Relaxed surfaces of HoNiC (P42/mmc)

Miller indices refer to the conventional cell with roughly a = 3.7 Å, c = 6.8 Å. A slab's termination, or an adsorbate's site, needn't be the most stable one. Unless it was free, the lattice is the bulk crystal's, which may come from another functional.

A (101) slab (12 C, 12 Ho and 12 Ni atoms), relaxed in RPBE:
36
Lattice="3.6527 0 0 0 15.6758 0 0 0 25.0353" pbc="T T F"
Ni 1.826 15.373 8.1
Ho 0 12.443 8.562
Ho 0 4.624 8.681
C 1.826 13.926 9.164
C 0 2.22 9.257
Ni 1.826 2.168 9.269
C 1.826 6.087 9.256
C 0 10.121 9.301
Ni 1.826 10.171 9.366
Ho 0 7.684 10.021
Ho 0 15.521 10.141
Ni 1.826 13.087 10.821
Ni 1.826 5.248 10.948
Ho 0 2.887 11.727
Ho 0 10.73 11.722
C 0 0.514 12.518
Ni 1.826 0.514 12.518
C 0 8.352 12.518
Ni 1.826 8.352 12.518
C 1.826 12.303 12.457
C 1.826 4.402 12.578
Ho 0 5.975 13.313
Ho 0 13.818 13.309
Ni 1.826 11.457 14.088
Ni 1.826 3.617 14.215
Ho 0 1.183 14.895
Ho 0 9.021 15.014
Ni 1.826 6.533 15.67
C 0 6.584 15.734
C 1.826 10.617 15.78
C 0 14.484 15.778
Ni 1.826 14.537 15.766
C 1.826 2.778 15.872
Ho 0 12.081 16.354
Ho 0 4.262 16.474
Ni 1.826 1.332 16.935

A (101) slab with N added as an adsorbate (24 C, 24 Ho, 1 N and 24 Ni atoms), relaxed in RPBE with the first 46 atoms held:
73
Lattice="7.3054 0 0 0 15.6758 0 0 0 25.0353" pbc="T T F"
Ni 1.826 15.373 6.85
Ni 5.479 15.373 6.85
Ho 0 12.443 7.312
Ho 3.653 12.443 7.312
Ho 0 4.624 7.431
Ho 3.653 4.624 7.431
C 1.826 13.926 7.914
C 5.479 13.926 7.914
C 0 2.22 8.007
Ni 1.826 2.168 8.019
C 3.653 2.22 8.007
Ni 5.479 2.168 8.019
C 1.826 6.087 8.006
C 5.479 6.087 8.006
C 0 10.121 8.051
C 3.653 10.121 8.051
Ni 1.826 10.171 8.116
Ni 5.479 10.171 8.116
Ho 0 7.684 8.771
Ho 3.653 7.684 8.771
Ho 0 15.521 8.891
Ho 3.653 15.521 8.891
Ni 1.826 13.087 9.571
Ni 5.479 13.087 9.571
Ni 1.826 5.248 9.698
Ni 5.479 5.248 9.698
Ho 0 2.887 10.477
Ho 3.653 2.887 10.477
Ho 0 10.73 10.472
Ho 3.653 10.73 10.472
C 1.826 12.303 11.207
C 5.479 12.303 11.207
C 0 0.514 11.268
Ni 1.826 0.514 11.268
C 3.653 0.514 11.268
Ni 5.479 0.514 11.268
C 1.826 4.402 11.328
C 5.479 4.402 11.328
C 0 8.352 11.268
Ni 1.826 8.352 11.268
C 3.653 8.352 11.268
Ni 5.479 8.352 11.268
Ho 0 5.975 12.063
Ho 3.653 5.975 12.063
Ho 0 13.818 12.059
Ho 3.653 13.818 12.059
Ni 1.826 11.374 12.802
Ni 5.479 11.479 12.85
Ni 1.826 3.633 12.969
Ni 5.479 3.634 12.97
Ho 0.002 1.216 13.634
Ho 3.651 1.216 13.634
Ho 3.749 8.994 13.703
Ho 7.209 8.994 13.703
Ni 1.826 6.592 14.412
Ni 5.479 6.555 14.405
C 0 6.606 14.479
C 3.652 6.606 14.479
C 1.826 10.745 14.47
C 3.654 14.543 14.542
C 7.304 14.543 14.542
Ni 1.826 14.575 14.515
C 1.826 2.802 14.625
C 5.479 2.801 14.63
C 5.479 10.631 14.566
Ni 5.479 14.58 14.554
Ho -0.001 4.284 15.233
Ho 3.653 4.284 15.233
Ho 3.746 12.188 15.158
Ho 7.212 12.188 15.158
Ni 1.826 1.355 15.686
Ni 5.479 1.35 15.687
N 1.826 10.813 15.742

A (101) slab with N added as an adsorbate (24 C, 24 Ho, 1 N and 24 Ni atoms), relaxed in RPBE with the first 46 atoms held:
73
Lattice="7.3054 0 0 0 15.6758 0 0 0 25.0353" pbc="T T F"
Ni 1.826 15.373 6.85
Ni 5.479 15.373 6.85
Ho 0 12.443 7.312
Ho 3.653 12.443 7.312
Ho 0 4.624 7.431
Ho 3.653 4.624 7.431
C 1.826 13.926 7.914
C 5.479 13.926 7.914
C 0 2.22 8.007
Ni 1.826 2.168 8.019
C 3.653 2.22 8.007
Ni 5.479 2.168 8.019
C 1.826 6.087 8.006
C 5.479 6.087 8.006
C 0 10.121 8.051
C 3.653 10.121 8.051
Ni 1.826 10.171 8.116
Ni 5.479 10.171 8.116
Ho 0 7.684 8.771
Ho 3.653 7.684 8.771
Ho 0 15.521 8.891
Ho 3.653 15.521 8.891
Ni 1.826 13.087 9.571
Ni 5.479 13.087 9.571
Ni 1.826 5.248 9.698
Ni 5.479 5.248 9.698
Ho 0 2.887 10.477
Ho 3.653 2.887 10.477
Ho 0 10.73 10.472
Ho 3.653 10.73 10.472
C 1.826 12.303 11.207
C 5.479 12.303 11.207
C 0 0.514 11.268
Ni 1.826 0.514 11.268
C 3.653 0.514 11.268
Ni 5.479 0.514 11.268
C 1.826 4.402 11.328
C 5.479 4.402 11.328
C 0 8.352 11.268
Ni 1.826 8.352 11.268
C 3.653 8.352 11.268
Ni 5.479 8.352 11.268
Ho 0 5.975 12.063
Ho 3.653 5.975 12.063
Ho 0 13.818 12.059
Ho 3.653 13.818 12.059
Ni 1.817 11.476 12.849
Ni 5.434 11.471 12.858
Ni 1.821 3.636 12.972
Ni 5.482 3.627 12.967
Ho 3.632 1.244 13.593
Ho 7.271 1.199 13.65
Ho 0.247 8.896 13.72
Ho 3.716 9.081 13.801
Ni 1.873 6.498 14.423
Ni 5.517 6.508 14.437
N 5.874 10.144 14.384
C 0.043 6.517 14.5
C 3.693 6.593 14.485
C 1.762 10.643 14.533
C 7.217 14.516 14.53
Ni 1.731 14.619 14.524
C 3.561 14.621 14.511
Ni 5.389 14.586 14.501
C 1.816 2.793 14.624
C 5.472 2.786 14.622
C 4.972 10.957 14.871
Ho 7.155 12.098 15.025
Ho 3.661 4.264 15.242
Ho 7.3 4.238 15.268
Ho 3.288 12.331 15.299
Ni 1.888 1.338 15.675
Ni 5.369 1.34 15.682
